Relaxed structures from a DFT study of As on P's site at the In core of the 90° Shockley partial in InP (F-43m)

They can include metastable forms and reference structures, such as a clean host or a free molecule. Learned potentials proposed many of the starting structures, and made any amorphous part.

The defect in the dipole's cell (AsIn288P287, charge -2), relaxed in r2SCAN:
576
Lattice="20.4103 -20.5032 0.021 22.9027 20.5032 -0.0398 0 0 16.707" pbc="T T T"
P 11.412 -10.691 0.017
P 25.873 -10.646 0.004
In 21.086 -9.825 0.006
In 28.277 -9.804 0.002
P 21.128 -7.269 0.013
P 28.305 -7.257 0.016
In 8.948 -6.372 0.011
In 23.538 -6.401 0.013
In 30.704 -6.407 0.028
P 16.487 -3.851 0.005
P 30.769 -3.862 0.024
P 8.849 -3.815 0.026
P 23.665 -3.85 0.022
In 18.932 -2.993 0.011
In 26.07 -2.964 0.011
P 19.35 -0.459 0.004
In 8.181 0.418 0.038
In 21.756 0.435 -0.006
P 22.07 2.984 0.007
P 29.315 2.951 0.03
P 14.998 3.104 -0.011
In 17.376 3.893 0.006
In 24.495 3.851 0.008
P 31.867 6.315 0.021
P 17.441 6.436 0.01
P 24.599 6.414 0.003
In 34.284 7.22 -0.024
In 19.833 7.276 0.001
In 27.021 7.263 0.005
P 12.644 9.796 -0.012
P 19.841 9.827 -0.002
P 27.05 9.828 -0.009
In 15.04 10.627 0.029
In 22.236 10.691 -0.013
In 29.472 10.676 -0.004
P 22.182 13.248 -0.03
P 29.439 13.242 -0.024
In 17.389 14.025 -0.018
In 24.584 14.104 -0.033
P 3.531 -0.438 0.06
P 26.374 -0.427 0.052
In 31.806 3.707 0.079
P 15.006 13.17 0.07
In 33.167 -3.073 0.226
In 14.539 0.592 0.203
P 33.905 -0.601 0.787
In 12.049 0.596 1.466
P 35.968 -0.632 1.692
P 12.749 -3.722 1.929
In 12.669 -6.302 2.028
P 29.938 -0.466 2.042
In 40.881 0.452 2.025
P 11.419 3.04 2.018
In 6.751 3.905 2.033
In 9.063 7.29 2.036
P 20.847 16.636 2.038
In 23.227 17.51 2.038
P 22.867 20.058 2.039
P 17.626 -17.505 2.07
In 20.032 -16.644 2.084
P 19.912 -14.091 2.087
P 27.08 -14.053 2.07
In 15.015 -13.277 2.087
In 22.317 -13.235 2.092
P 15.03 -10.694 2.089
P 22.286 -10.68 2.092
P 29.447 -10.675 2.085
In 31.859 -9.891 2.094
In 10.21 -9.773 2.105
In 17.457 -9.831 2.095
In 24.686 -9.812 2.096
P 31.842 -7.359 2.097
P 17.51 -7.265 2.105
P 24.722 -7.261 2.099
P 10.229 -7.183 2.097
In 19.938 -6.41 2.104
In 27.125 -6.405 2.098
P 20.082 -3.853 2.119
P 27.221 -3.855 2.096
P 5.222 -3.813 2.095
In 36.501 -3.135 2.062
In 22.507 -2.974 2.111
In 29.621 -3.01 2.101
In 7.645 -2.913 2.145
In 15.277 -2.933 2.066
P 15.895 -0.446 2.125
P 22.831 -0.428 2.131
In 4.783 0.435 2.124
In 18.27 0.417 2.121
In 25.241 0.466 2.118
P 4.388 2.981 2.065
P 18.504 2.973 2.094
P 25.677 3.003 2.111
In 35.514 3.704 2.051
In 20.899 3.845 2.1
In 28.141 3.842 2.111
In 13.783 3.941 2.054
P 35.496 6.307 2.055
P 21.005 6.404 2.092
P 28.225 6.412 2.104
P 13.837 6.474 2.088
In 30.671 7.221 2.11
In 16.245 7.256 2.097
In 23.407 7.275 2.091
P 16.247 9.798 2.109
P 23.436 9.837 2.079
P 30.703 9.812 2.084
In 18.636 10.656 2.088
In 25.846 10.699 2.077
P 18.59 13.205 2.076
P 25.811 13.262 2.061
In 20.972 14.081 2.063
In 28.227 14.128 2.066
In 34.223 -6.531 2.199
P 33.009 2.86 2.216
P 7.236 -0.373 2.253
P 34.157 -3.998 2.353
In 32.288 0.38 2.538
P 12.311 -0.419 3.858
In 37.098 0.422 3.906
P 39.586 -0.436 4.022
In 11.644 -2.885 4.089
In 1.148 0.438 4.143
In 28.818 0.416 4.113
P 14.917 2.97 4.129
P 36.847 2.966 4.112
P 7.87 3.11 4.143
In 39.28 3.836 4.108
In 10.261 3.944 4.117
P 10.253 6.484 4.126
In 34.298 7.226 4.148
P 29.508 13.316 4.149
In 24.578 14.092 4.148
P 24.444 16.648 4.128
In 19.638 17.527 4.104
P 21.228 -17.515 4.17
In 23.627 -16.655 4.179
P 16.273 -14.105 4.168
P 23.506 -14.102 4.179
In 18.692 -13.248 4.173
In 25.9 -13.242 4.177
P 11.416 -10.685 4.186
P 18.676 -10.688 4.177
P 25.854 -10.693 4.183
In 28.252 -9.862 4.179
In 13.828 -9.774 4.167
In 21.091 -9.829 4.181
P 21.142 -7.272 4.185
P 28.247 -7.325 4.188
P 13.856 -7.188 4.151
In 30.662 -6.583 4.192
In 16.307 -6.37 4.189
In 23.55 -6.398 4.186
In 9.03 -6.239 4.187
P 30.625 -4.066 4.175
P 37.708 -3.907 4.158
P 16.421 -3.808 4.202
P 23.687 -3.845 4.191
P 9.066 -3.632 4.196
In 3.942 -2.989 4.175
In 18.889 -2.973 4.202
In 26.096 -2.977 4.186
P 3.548 -0.445 4.17
P 26.416 -0.429 4.191
In 14.708 0.397 4.202
In 21.724 0.442 4.246
P 29.338 2.95 4.213
P 22.07 2.99 4.196
In 17.311 3.819 4.174
In 24.489 3.87 4.194
P 31.871 6.341 4.225
P 17.41 6.377 4.182
P 24.606 6.433 4.184
In 19.805 7.241 4.179
In 12.651 7.291 4.176
In 27.027 7.294 4.183
P 12.639 9.828 4.181
P 19.831 9.797 4.171
P 27.074 9.864 4.168
In 15.051 10.61 4.201
In 22.224 10.673 4.168
In 29.501 10.732 4.162
P 15.03 13.145 4.235
P 22.179 13.23 4.15
In 17.394 14.043 4.165
P 19.308 -0.438 4.272
In 31.837 3.75 4.302
In 32.92 -3.128 4.434
In 8.356 0.593 4.383
P 32.243 -0.64 5.058
In 10.84 0.59 5.657
P 30.208 -0.619 6.003
P 36.175 -0.501 6.052
In 40.825 0.434 6.118
P 17.599 -17.516 6.24
In 36.51 -3.05 6.227
P 11.426 3.039 6.181
In 35.634 3.834 6.246
In 13.817 3.859 6.232
P 13.83 6.415 6.248
P 35.556 6.399 6.235
In 9.064 7.286 6.228
P 18.599 13.191 6.24
P 25.802 13.247 6.239
In 20.973 14.092 6.232
In 28.217 14.105 6.232
P 20.842 16.651 6.194
In 23.223 17.525 6.207
P 22.857 20.075 6.178
In 20.014 -16.659 6.255
P 19.902 -14.1 6.264
P 27.079 -14.058 6.279
In 15.067 -13.226 6.258
In 22.31 -13.244 6.268
P 15.053 -10.657 6.251
P 22.28 -10.687 6.272
P 29.448 -10.673 6.271
In 31.854 -9.869 6.296
In 10.214 -9.77 6.272
In 17.48 -9.815 6.264
In 24.679 -9.818 6.269
P 17.533 -7.256 6.261
P 24.714 -7.267 6.278
P 31.843 -7.333 6.307
P 10.229 -7.182 6.273
In 34.24 -6.539 6.337
In 19.959 -6.403 6.273
In 27.12 -6.432 6.282
In 12.669 -6.302 6.264
P 27.201 -3.881 6.287
P 5.201 -3.844 6.255
P 20.113 -3.849 6.272
P 12.736 -3.718 6.274
In 29.602 -3.11 6.261
In 22.541 -2.974 6.286
In 7.612 -2.92 6.254
In 15.243 -2.916 6.313
P 6.991 -0.432 6.315
P 22.939 -0.434 6.299
In 4.625 0.43 6.294
In 18.094 0.431 6.346
In 25.352 0.46 6.308
P 4.379 2.987 6.255
P 18.475 2.974 6.275
P 25.682 3.009 6.284
In 20.882 3.842 6.279
In 6.751 3.896 6.258
In 28.128 3.853 6.276
P 20.995 6.403 6.272
P 28.227 6.419 6.273
In 16.23 7.232 6.269
In 23.399 7.271 6.271
In 30.659 7.266 6.287
P 16.247 9.776 6.28
P 23.431 9.832 6.26
P 30.697 9.843 6.258
In 18.635 10.641 6.257
In 25.842 10.687 6.257
P 34.2 -4.001 6.415
P 15.636 -0.378 6.434
P 33.22 2.931 6.385
In 33.879 0.444 6.689
P 10.568 -0.433 8.034
In 37.376 0.399 8.111
P 39.765 -0.454 8.25
P 21.212 -17.517 8.348
In 13.843 -9.801 8.347
P 13.897 -7.23 8.327
P 37.717 -3.942 8.293
P 16.497 -3.843 8.349
In 3.952 -2.977 8.346
In 11.266 -2.901 8.263
P 26.648 -0.425 8.309
In 1.105 0.431 8.343
In 29.151 0.418 8.301
P 36.881 2.933 8.314
P 7.928 2.991 8.324
P 29.393 2.975 8.331
P 14.995 3.108 8.345
In 10.289 3.902 8.28
In 39.287 3.85 8.304
P 10.249 6.447 8.31
In 34.306 7.245 8.329
In 12.651 7.257 8.336
P 27.051 9.826 8.349
In 22.233 10.696 8.345
P 29.438 13.245 8.331
P 22.181 13.253 8.328
In 17.396 14.016 8.323
In 24.584 14.108 8.325
P 24.447 16.663 8.3
In 19.651 17.493 8.289
In 23.608 -16.65 8.357
P 16.281 -14.09 8.35
P 23.508 -14.091 8.358
In 18.699 -13.236 8.356
In 25.893 -13.191 8.353
P 11.42 -10.672 8.361
P 18.678 -10.674 8.358
P 25.874 -10.644 8.359
In 21.094 -9.817 8.362
In 28.278 -9.802 8.358
P 21.146 -7.258 8.367
P 28.308 -7.252 8.373
In 8.948 -6.37 8.364
In 16.339 -6.396 8.355
In 23.559 -6.388 8.372
In 30.712 -6.416 8.393
P 30.782 -3.857 8.389
P 8.848 -3.814 8.352
P 23.714 -3.83 8.376
In 18.944 -2.985 8.368
In 26.133 -2.954 8.388
P 19.366 -0.451 8.367
P 3.529 -0.437 8.412
In 8.18 0.417 8.385
In 21.778 0.438 8.376
P 22.072 2.99 8.367
In 31.87 3.784 8.423
In 17.372 3.902 8.365
In 24.494 3.86 8.376
P 17.437 6.443 8.365
P 24.599 6.42 8.362
P 31.881 6.367 8.366
In 19.828 7.284 8.36
In 27.023 7.261 8.368
P 12.641 9.797 8.353
P 19.838 9.834 8.355
In 15.047 10.599 8.367
In 29.472 10.679 8.354
P 15.022 13.135 8.394
In 33.2 -3.111 8.572
In 14.533 0.597 8.562
P 33.999 -0.647 9.059
In 12.047 0.603 9.821
P 36.028 -0.658 10.009
P 12.771 -3.72 10.271
P 17.618 -17.507 10.426
In 20.025 -16.646 10.439
P 19.912 -14.09 10.442
P 27.079 -14.054 10.426
In 15.031 -13.263 10.441
In 22.317 -13.232 10.446
P 15.041 -10.682 10.442
P 22.292 -10.675 10.447
P 29.443 -10.672 10.443
In 17.467 -9.821 10.449
P 10.236 -7.192 10.442
In 12.674 -6.3 10.383
P 5.203 -3.818 10.445
In 36.541 -3.164 10.396
In 7.612 -2.898 10.448
In 15.294 -2.929 10.412
P 22.973 -0.424 10.449
In 25.443 0.433 10.427
In 40.846 0.445 10.374
P 4.384 2.987 10.42
P 11.417 3.044 10.373
P 18.505 2.982 10.449
P 25.719 2.991 10.444
In 35.539 3.728 10.4
In 6.75 3.903 10.388
In 13.78 3.945 10.409
P 35.516 6.328 10.404
P 21.003 6.412 10.448
P 28.246 6.38 10.444
P 13.835 6.477 10.444
In 9.061 7.293 10.392
P 23.434 9.84 10.436
P 30.706 9.813 10.439
In 18.631 10.662 10.444
In 25.845 10.697 10.435
P 18.583 13.212 10.432
P 25.808 13.26 10.418
In 20.965 14.088 10.418
In 28.226 14.124 10.422
P 20.837 16.643 10.39
In 23.22 17.514 10.389
P 22.843 20.061 10.387
In 31.849 -9.877 10.457
In 10.216 -9.779 10.457
In 24.693 -9.803 10.453
P 17.525 -7.254 10.458
P 31.831 -7.344 10.476
P 24.738 -7.25 10.456
In 34.24 -6.6 10.526
In 19.954 -6.399 10.458
In 27.141 -6.383 10.463
P 20.115 -3.84 10.467
P 27.28 -3.832 10.47
In 22.548 -2.962 10.464
In 29.696 -2.982 10.513
P 15.9 -0.44 10.476
P 30.132 -0.449 10.451
In 4.772 0.442 10.477
In 18.273 0.425 10.474
P 33.05 2.927 10.537
In 28.186 3.8 10.467
In 20.9 3.854 10.457
In 30.68 7.225 10.476
In 16.243 7.261 10.455
In 23.405 7.279 10.45
P 16.242 9.803 10.467
P 34.227 -4.089 10.636
P 7.222 -0.362 10.598
In 32.567 0.417 10.851
P 12.328 -0.397 12.214
In 37.04 0.395 12.295
In 11.718 -2.867 12.442
P 39.556 -0.437 12.379
P 21.223 -17.515 12.525
In 23.62 -16.649 12.533
P 16.27 -14.114 12.524
P 23.507 -14.096 12.533
In 18.688 -13.251 12.529
In 25.902 -13.234 12.531
P 11.421 -10.688 12.54
P 18.678 -10.688 12.531
P 25.862 -10.683 12.538
In 13.831 -9.773 12.521
In 21.093 -9.826 12.536
In 28.258 -9.836 12.536
P 21.151 -7.268 12.539
P 13.861 -7.186 12.504
In 16.312 -6.366 12.54
In 23.561 -6.389 12.544
In 9.03 -6.29 12.543
P 37.702 -3.907 12.527
P 16.433 -3.803 12.55
P 23.718 -3.837 12.546
In 3.932 -2.984 12.529
In 18.902 -2.968 12.543
P 3.535 -0.44 12.523
P 26.545 -0.426 12.544
In 1.129 0.436 12.495
In 21.78 0.433 12.545
P 14.922 2.979 12.482
P 22.088 2.985 12.535
P 36.829 2.951 12.472
P 7.868 3.102 12.497
In 17.313 3.831 12.529
In 24.515 3.848 12.535
In 39.262 3.822 12.467
In 10.257 3.943 12.472
P 17.408 6.388 12.541
P 24.615 6.415 12.528
P 10.251 6.484 12.481
In 19.803 7.249 12.535
In 34.305 7.223 12.504
In 12.648 7.295 12.531
In 27.039 7.268 12.526
P 12.637 9.831 12.535
P 19.826 9.805 12.528
P 27.074 9.842 12.515
In 22.22 10.678 12.523
In 29.497 10.715 12.52
P 22.171 13.236 12.506
P 29.5 13.298 12.504
In 17.384 14.046 12.523
In 24.572 14.095 12.502
P 24.434 16.651 12.483
In 19.629 17.53 12.463
P 28.264 -7.298 12.551
In 30.661 -6.48 12.566
P 30.716 -3.968 12.599
As 9.079 -3.616 12.554
In 26.137 -2.959 12.567
P 19.348 -0.436 12.6
In 14.722 0.41 12.555
In 29.029 0.362 12.647
P 29.372 2.942 12.573
P 31.884 6.334 12.578
In 15.049 10.613 12.566
P 15.023 13.144 12.604
In 33.095 -3.084 12.686
In 8.355 0.581 12.734
In 31.857 3.735 12.663
P 32.593 -0.684 13.059
In 10.838 0.588 14.01
P 36.231 -0.496 14.504
In 40.799 0.426 14.479
P 11.425 3.039 14.534
P 22.842 20.076 14.535
P 17.59 -17.52 14.599
In 20.006 -16.662 14.61
P 19.9 -14.103 14.619
P 27.08 -14.059 14.632
In 15.056 -13.237 14.611
In 22.308 -13.243 14.622
P 15.047 -10.666 14.604
P 22.283 -10.685 14.626
P 29.45 -10.67 14.624
In 31.851 -9.853 14.646
In 10.216 -9.786 14.632
In 17.473 -9.82 14.616
In 24.683 -9.809 14.622
P 17.528 -7.26 14.613
P 24.724 -7.258 14.635
P 10.235 -7.199 14.635
In 19.953 -6.407 14.623
In 27.127 -6.391 14.64
In 12.671 -6.307 14.616
P 20.103 -3.853 14.62
P 5.183 -3.848 14.613
P 12.757 -3.721 14.636
In 22.531 -2.979 14.625
In 36.511 -3.042 14.611
In 29.632 -2.889 14.646
P 22.927 -0.441 14.627
In 4.615 0.436 14.647
In 25.345 0.443 14.613
P 4.376 2.993 14.607
P 18.483 2.972 14.62
P 25.694 2.995 14.63
In 20.893 3.834 14.618
In 28.149 3.84 14.639
In 35.598 3.806 14.61
In 6.752 3.894 14.611
In 13.816 3.859 14.585
P 13.831 6.414 14.6
P 21 6.396 14.619
P 28.229 6.411 14.624
P 35.547 6.379 14.594
In 16.228 7.241 14.63
In 30.665 7.243 14.645
In 9.064 7.29 14.581
In 23.406 7.261 14.614
P 23.432 9.824 14.607
P 30.7 9.825 14.614
In 18.631 10.648 14.616
In 25.843 10.679 14.602
P 18.589 13.198 14.603
P 25.8 13.241 14.587
In 20.964 14.096 14.589
In 28.215 14.1 14.586
P 20.83 16.655 14.558
In 23.214 17.526 14.566
P 31.841 -7.321 14.655
In 34.234 -6.51 14.707
P 27.255 -3.85 14.66
In 7.577 -2.905 14.663
In 15.26 -2.916 14.668
P 6.981 -0.417 14.677
P 30.203 -0.441 14.726
In 18.114 0.427 14.675
P 16.241 9.787 14.65
P 34.198 -3.983 14.786
P 15.653 -0.377 14.779
P 33.194 2.888 14.753
In 33.838 0.366 14.946
P 10.567 -0.436 16.385
In 37.391 0.412 16.535
In 11.266 -2.903 16.613
P 39.776 -0.453 16.637
In 28.811 0.391 16.611
In 10.291 3.902 16.634
P 21.213 -17.519 16.699
In 23.608 -16.651 16.712
P 16.275 -14.091 16.705
P 23.508 -14.093 16.711
In 18.694 -13.24 16.709
In 25.892 -13.193 16.704
P 18.671 -10.679 16.711
In 13.834 -9.813 16.7
P 13.89 -7.24 16.681
In 16.331 -6.404 16.707
P 37.704 -3.936 16.683
In 3.951 -2.977 16.708
In 1.107 0.43 16.693
P 36.873 2.94 16.682
P 7.929 2.992 16.679
In 39.279 3.852 16.662
P 10.252 6.447 16.661
In 12.653 7.257 16.686
P 24.448 16.66 16.654
In 19.641 17.493 16.661
